Relaxed structures from a DFT study of Sc in place of Ga paired with a vacancy of N at the 180° domain wall on (10-10) in wurtzite GaN

They can include metastable forms and reference structures, such as a clean host or a free molecule. Learned potentials proposed many of the starting structures, and made any amorphous part.

The defect with the wall at one place (Ga107N107Sc, charge +1), relaxed in r2SCAN+rVV10:
215
Lattice="10.3488 0 0 0 9.5308 0 0.0003 1.5883 24.8542" pbc="T T T"
N 2.866 2.295 0.972
Ga 4.845 2.295 0.977
N 8.04 2.295 0.974
Ga 10.019 2.295 0.976
N 2.866 5.471 0.972
Ga 4.845 5.471 0.977
N 8.04 5.471 0.974
Ga 10.019 5.471 0.976
N 2.866 8.648 0.973
Ga 4.845 8.648 0.977
N 8.04 8.648 0.974
Ga 10.019 8.648 0.977
Ga 2.239 0.707 1.843
Ga 7.412 0.706 1.845
Ga 2.239 3.883 1.843
Ga 7.412 3.883 1.846
Ga 2.239 7.059 1.843
Ga 7.412 7.059 1.845
N 0.298 0.707 1.866
N 5.472 0.706 1.867
N 0.298 3.883 1.867
N 5.473 3.883 1.867
N 0.298 7.059 1.866
N 5.472 7.06 1.867
N 2.875 0.707 3.694
Ga 4.82 0.707 3.695
N 8.049 0.707 3.696
Ga 9.994 0.708 3.692
N 2.875 3.883 3.693
Ga 4.821 3.883 3.696
N 8.049 3.883 3.698
Ga 9.994 3.883 3.694
N 2.875 7.058 3.694
Ga 4.82 7.059 3.695
N 8.049 7.059 3.696
Ga 9.994 7.058 3.692
N 0.288 2.294 4.614
Ga 2.239 2.296 4.597
N 5.462 2.294 4.614
Ga 7.411 2.295 4.601
N 0.288 5.471 4.614
Ga 2.239 5.469 4.597
N 5.463 5.471 4.614
Ga 7.411 5.471 4.601
N 0.29 8.648 4.605
Ga 2.24 8.648 4.593
N 5.462 8.648 4.612
Ga 7.41 8.648 4.596
N 2.874 2.299 6.442
Ga 4.824 2.297 6.439
Ga 9.991 2.304 6.434
N 2.874 5.467 6.442
Ga 4.824 5.469 6.439
Ga 9.991 5.462 6.434
N 2.876 8.648 6.44
Ga 4.826 8.648 6.437
N 8.047 8.648 6.443
Ga 9.991 8.648 6.418
N 8.046 2.295 6.451
N 8.046 5.471 6.451
N 0.29 0.7 7.349
Ga 2.241 0.71 7.331
Ga 7.408 0.704 7.349
N 0.29 7.066 7.349
Ga 2.241 7.056 7.331
Ga 7.408 7.062 7.349
N 5.46 0.706 7.366
N 0.285 3.883 7.371
Ga 2.236 3.883 7.355
N 5.456 3.883 7.367
Ga 7.403 3.883 7.358
N 5.46 7.06 7.366
N 2.855 0.712 9.182
Ga 4.819 0.712 9.192
N 8.059 0.693 9.204
Ga 10.006 0.705 9.154
N 2.864 3.883 9.199
Ga 4.82 3.883 9.198
N 8.044 3.883 9.201
Ga 9.986 3.883 9.193
N 2.855 7.053 9.182
Ga 4.819 7.054 9.192
N 8.059 7.073 9.204
Ga 10.007 7.062 9.155
Ga 2.239 8.648 10.048
N 0.275 2.271 10.125
Ga 2.227 2.299 10.112
N 5.454 2.291 10.115
Ga 7.401 2.296 10.113
N 0.275 5.495 10.125
Ga 2.227 5.467 10.113
N 5.454 5.475 10.115
Ga 7.402 5.47 10.113
N 5.424 8.648 10.114
Ga 7.365 8.648 10.107
N 2.874 2.299 11.941
N 8.037 2.293 11.947
N 2.874 5.467 11.941
N 8.037 5.473 11.948
N 2.789 8.648 11.917
N 8.011 8.648 11.937
Sc 10.065 8.648 11.874
Ga 4.815 2.298 11.965
Ga 9.973 2.311 11.983
Ga 4.815 5.468 11.965
Ga 9.973 5.454 11.983
Ga 4.789 8.648 11.96
N 0.268 3.883 12.845
Ga 2.248 3.883 12.842
N 5.438 3.883 12.845
Ga 7.412 3.883 12.843
N 5.409 7.066 12.846
Ga 7.4 7.061 12.84
N 5.409 10.23 12.846
Ga 7.4 10.235 12.84
N 0.274 7.008 12.885
Ga 2.256 7.032 12.86
N 0.274 10.288 12.885
Ga 2.256 10.264 12.86
Ga 0.337 3.883 14.8
N 2.316 3.883 14.775
Ga 5.512 3.883 14.797
N 7.492 3.883 14.775
Ga 0.351 7.048 14.827
N 2.329 7.062 14.787
Ga 5.505 7.06 14.799
N 7.484 7.059 14.771
Ga 0.351 10.248 14.827
N 2.329 10.234 14.787
Ga 5.505 10.236 14.799
N 7.484 10.237 14.771
Ga 2.948 2.299 15.672
N 4.886 2.296 15.676
Ga 8.116 2.294 15.664
N 10.057 2.301 15.687
Ga 2.948 5.466 15.672
N 4.886 5.469 15.676
Ga 8.116 5.472 15.664
N 10.057 5.465 15.687
Ga 2.952 8.648 15.678
N 4.888 8.648 15.68
Ga 8.117 8.648 15.66
N 10.061 8.648 15.676
Ga 0.361 2.298 17.528
N 2.308 2.295 17.505
Ga 5.538 2.295 17.52
N 7.482 2.294 17.501
Ga 0.361 5.468 17.528
N 2.308 5.47 17.505
Ga 5.538 5.471 17.52
N 7.482 5.472 17.501
Ga 0.361 8.648 17.525
N 2.307 8.648 17.507
Ga 5.54 8.648 17.522
N 7.485 8.648 17.499
Ga 2.946 3.883 18.425
N 4.895 3.883 18.422
Ga 8.118 3.883 18.421
N 10.067 3.883 18.429
Ga 2.946 7.059 18.424
N 4.895 7.06 18.421
Ga 8.12 7.06 18.42
N 10.069 7.059 18.424
Ga 2.946 10.237 18.424
N 4.895 10.237 18.421
Ga 8.12 10.237 18.42
N 10.069 10.237 18.424
Ga 0.359 3.883 20.267
N 2.308 3.883 20.256
Ga 5.534 3.883 20.262
N 7.483 3.883 20.254
Ga 0.359 7.06 20.264
N 2.309 7.059 20.255
Ga 5.534 7.059 20.262
N 7.483 7.06 20.253
Ga 0.359 10.237 20.264
N 2.309 10.237 20.255
Ga 5.534 10.237 20.262
N 7.483 10.236 20.253
Ga 2.952 2.294 21.165
N 4.898 2.294 21.172
Ga 8.126 2.294 21.163
N 10.072 2.294 21.174
Ga 2.952 5.471 21.165
N 4.898 5.471 21.172
Ga 8.126 5.471 21.163
N 10.072 5.472 21.174
Ga 2.952 8.648 21.164
N 4.898 8.648 21.171
Ga 8.126 8.648 21.163
N 10.072 8.648 21.173
Ga 0.362 2.294 23.016
N 2.302 2.294 23.001
Ga 5.537 2.294 23.014
N 7.477 2.294 23
Ga 0.362 5.471 23.015
N 2.302 5.471 23
Ga 5.537 5.471 23.014
N 7.477 5.471 23
Ga 0.362 8.648 23.015
N 2.302 8.648 23
Ga 5.537 8.648 23.014
N 7.477 8.648 23
Ga 2.932 3.883 23.882
N 4.911 3.883 23.893
Ga 8.105 3.883 23.882
N 10.084 3.883 23.894
Ga 2.932 7.06 23.882
N 4.911 7.06 23.893
Ga 8.105 7.059 23.882
N 10.084 7.06 23.894
Ga 2.932 10.236 23.882
N 4.911 10.236 23.893
Ga 8.105 10.236 23.883
N 10.085 10.236 23.894

The defect with the wall at one place (Ga107N107Sc, charge +1), relaxed in r2SCAN+rVV10:
215
Lattice="10.3488 0 0 0 9.5308 0 0.0003 1.5883 24.8542" pbc="T T T"
N 2.867 2.295 0.971
Ga 4.846 2.295 0.977
N 8.041 2.295 0.974
Ga 10.019 2.295 0.977
N 2.867 5.471 0.972
Ga 4.846 5.471 0.977
N 8.041 5.471 0.974
Ga 10.019 5.471 0.977
N 2.867 8.648 0.972
Ga 4.846 8.648 0.977
N 8.041 8.648 0.974
Ga 10.02 8.648 0.978
Ga 2.239 0.706 1.843
Ga 7.413 0.706 1.845
Ga 2.239 3.883 1.843
Ga 7.413 3.883 1.846
Ga 2.239 7.059 1.843
Ga 7.413 7.059 1.845
N 0.299 0.707 1.866
N 5.473 0.706 1.867
N 0.299 3.883 1.868
N 5.473 3.883 1.867
N 0.299 7.059 1.866
N 5.473 7.06 1.867
N 2.875 0.707 3.694
Ga 4.821 0.707 3.695
N 8.049 0.707 3.697
Ga 9.994 0.708 3.692
N 2.876 3.883 3.692
Ga 4.821 3.883 3.695
N 8.049 3.883 3.699
Ga 9.994 3.883 3.694
N 2.875 7.058 3.694
Ga 4.821 7.059 3.695
N 8.05 7.059 3.697
Ga 9.994 7.058 3.692
N 0.288 2.294 4.614
Ga 2.239 2.296 4.597
N 5.463 2.294 4.613
Ga 7.411 2.294 4.602
N 0.288 5.471 4.614
Ga 2.239 5.469 4.597
N 5.463 5.471 4.613
Ga 7.411 5.471 4.602
N 0.29 8.648 4.605
Ga 2.24 8.648 4.593
N 5.462 8.648 4.612
Ga 7.41 8.648 4.597
N 2.874 2.299 6.442
Ga 4.824 2.297 6.438
Ga 9.991 2.303 6.434
N 2.874 5.467 6.442
Ga 4.824 5.469 6.438
Ga 9.991 5.463 6.434
N 2.876 8.648 6.44
Ga 4.826 8.648 6.437
N 8.047 8.648 6.444
Ga 9.991 8.648 6.419
N 8.046 2.294 6.452
N 8.046 5.471 6.452
N 0.289 0.7 7.35
Ga 2.24 0.71 7.332
Ga 2.24 7.056 7.332
N 5.46 0.706 7.366
Ga 7.408 0.703 7.351
N 0.285 3.883 7.37
Ga 2.236 3.883 7.356
N 5.457 3.883 7.366
Ga 7.403 3.883 7.36
N 0.289 7.066 7.35
N 5.46 7.06 7.365
Ga 7.409 7.062 7.351
N 2.855 0.713 9.182
Ga 4.819 0.712 9.189
N 8.057 0.693 9.206
Ga 10.004 0.703 9.153
N 2.863 3.883 9.198
Ga 4.819 3.883 9.195
N 8.043 3.883 9.202
Ga 9.984 3.883 9.19
N 2.855 7.053 9.182
Ga 4.819 7.053 9.189
N 8.058 7.073 9.206
Ga 10.005 7.065 9.155
N 0.275 2.271 10.124
Ga 2.231 2.299 10.118
N 5.454 2.291 10.114
Ga 7.405 2.296 10.121
N 0.275 5.495 10.124
Ga 2.231 5.466 10.118
N 5.455 5.474 10.114
Ga 7.405 5.47 10.121
Ga 2.249 8.648 10.054
N 5.425 8.648 10.113
Ga 7.37 8.648 10.118
N 2.866 2.3 11.945
N 2.866 5.466 11.945
N 2.777 8.648 11.924
N 8.009 8.648 11.947
Sc 10.068 8.648 11.87
Ga 4.815 2.298 11.956
N 8.028 2.293 11.955
Ga 9.973 2.312 11.975
Ga 4.815 5.467 11.956
N 8.028 5.473 11.955
Ga 9.973 5.454 11.975
Ga 4.79 8.648 11.951
N 0.274 3.883 12.873
Ga 2.221 3.883 12.869
N 5.446 3.883 12.871
Ga 7.387 3.883 12.874
N 0.287 7.007 12.909
Ga 2.227 7.028 12.886
N 5.423 7.065 12.867
Ga 7.376 7.06 12.872
N 5.423 10.231 12.867
Ga 7.376 10.236 12.872
N 0.287 10.29 12.909
Ga 2.227 10.268 12.886
N 2.869 3.883 14.698
Ga 4.811 3.883 14.724
N 8.048 3.883 14.698
Ga 9.988 3.883 14.732
Ga 9.981 7.049 14.75
N 2.874 7.061 14.704
Ga 4.814 7.06 14.73
N 8.041 7.059 14.697
N 2.874 10.236 14.704
Ga 4.814 10.236 14.73
N 8.041 10.237 14.697
Ga 9.981 10.247 14.75
N 0.266 2.3 15.613
Ga 2.245 2.297 15.599
N 5.441 2.296 15.596
Ga 7.42 2.297 15.594
N 0.266 5.465 15.613
Ga 2.245 5.469 15.599
N 5.441 5.47 15.596
Ga 7.42 5.469 15.594
N 0.263 8.648 15.6
Ga 2.244 8.648 15.596
N 5.442 8.648 15.598
Ga 7.42 8.648 15.595
N 2.321 2.295 17.532
Ga 5.514 2.294 17.547
N 7.494 2.294 17.528
N 2.321 5.471 17.532
Ga 5.514 5.471 17.547
N 7.494 5.471 17.528
N 2.319 8.648 17.53
Ga 5.515 8.648 17.548
N 7.495 8.648 17.529
Ga 0.342 2.297 17.558
Ga 0.342 5.468 17.558
Ga 0.34 8.648 17.553
Ga 2.95 3.883 18.416
N 4.889 3.883 18.426
Ga 8.121 3.883 18.413
N 10.061 3.883 18.435
Ga 2.949 7.06 18.414
N 4.888 7.06 18.425
Ga 8.122 7.059 18.413
N 10.062 7.06 18.429
Ga 2.949 10.236 18.414
N 4.888 10.236 18.425
Ga 8.122 10.237 18.413
N 10.062 10.237 18.429
Ga 0.365 3.883 20.274
N 2.312 3.883 20.255
Ga 5.54 3.883 20.268
N 7.486 3.883 20.254
Ga 0.365 7.06 20.271
N 2.311 7.06 20.253
Ga 5.54 7.06 20.268
N 7.486 7.06 20.253
Ga 0.365 10.236 20.271
N 2.311 10.236 20.253
Ga 5.54 10.237 20.268
N 7.486 10.237 20.253
Ga 2.953 2.294 21.162
N 4.899 2.294 21.171
Ga 8.127 2.294 21.162
N 10.074 2.293 21.174
Ga 2.953 5.472 21.162
N 4.899 5.471 21.171
Ga 8.127 5.471 21.162
N 10.074 5.472 21.174
Ga 2.953 8.648 21.161
N 4.9 8.648 21.171
Ga 8.127 8.648 21.161
N 10.073 8.648 21.173
Ga 0.365 2.294 23.017
N 2.304 2.294 23
Ga 5.539 2.294 23.015
N 7.479 2.294 23
Ga 0.365 5.472 23.017
N 2.304 5.471 22.999
Ga 5.539 5.471 23.015
N 7.479 5.471 23
Ga 0.365 8.648 23.017
N 2.304 8.648 22.999
Ga 5.539 8.648 23.015
N 7.479 8.648 23
Ga 2.933 3.883 23.881
N 4.912 3.883 23.893
Ga 8.107 3.883 23.882
N 10.086 3.883 23.894
Ga 2.933 7.06 23.881
N 4.912 7.06 23.893
Ga 8.107 7.06 23.882
N 10.086 7.06 23.894
Ga 2.933 10.236 23.881
N 4.912 10.236 23.893
Ga 8.107 10.237 23.882
N 10.086 10.236 23.895
